Relaxed surfaces of CaPAs2 (P-1)

Miller indices refer to the conventional cell with roughly a = 5.7 Å, b = 5.8 Å, c = 5.9 Å, alpha = 80.0°, beta = 69.6°, gamma = 75.7°. A slab's termination, or an adsorbate's site, needn't be the most stable one. Unless it was free, the lattice is the bulk crystal's, which may come from another functional.

A (100) slab (12 As, 6 Ca and 6 P atoms), relaxed in r2SCAN+rVV10:
24
Lattice="5.7543 0 0 1.025 5.7724 0 0 0 29.2973" pbc="T T F"
As 3.71 1.399 7.892
Ca 0.877 1.637 8.114
As 3.575 3.826 8.104
P 1.383 4.444 8.553
As 3.23 0.839 10.278
P 0.763 3.417 10.438
As 4.315 4.163 10.43
Ca 0.27 0.391 11.269
Ca 2.848 2.737 12.769
As 5.256 5.134 13.495
As 5.694 2.747 13.627
P 2.999 5.603 13.594
As 4.414 2.331 15.67
P 2.38 5.247 15.703
As 5.877 5.717 15.803
Ca 1.506 2.34 16.528
Ca 4.084 4.686 18.028
As 5.794 0.914 18.867
P 3.591 1.661 18.859
As 1.124 4.239 19.02
P 2.971 0.634 20.744
As 0.779 1.252 21.193
Ca 3.477 3.441 21.183
As 6.398 3.679 21.405

A (10-1) slab (16 As, 8 Ca and 8 P atoms), relaxed in r2SCAN+rVV10:
32
Lattice="5.7543 0 0 2.4763 9.1539 0 0 0 27.0088" pbc="T T F"
As 3.748 3.817 7.56
P 1.466 4.085 7.632
As 4.218 7.508 7.662
Ca 7.051 7.606 8.532
Ca 1.496 1.288 8.689
As 4.326 1.882 9.044
As 4.39 5.589 9.16
P 6.647 4.938 9.566
P 2.986 8.628 10.898
As 3.086 2.609 11.03
As 5.262 8.153 11.035
Ca 5.883 3.042 11.81
Ca 2.82 5.785 11.812
As 5.659 6.248 12.542
As 3.422 0.763 12.625
P 5.673 0.27 12.894
P 1.959 3.915 14.115
As 4.21 3.423 14.383
As 4.449 7.092 14.467
Ca 1.748 1.143 15.199
Ca 7.288 7.554 15.197
As 4.546 1.576 15.979
As 4.846 5.187 15.974
P 1.368 4.711 16.111
P 3.461 8.401 17.443
As 5.718 7.751 17.849
As 3.306 2.303 17.965
Ca 6.135 2.897 18.32
Ca 3.057 5.733 18.477
As 5.89 5.832 19.347
P 0.412 0.1 19.377
As 3.884 0.369 19.449
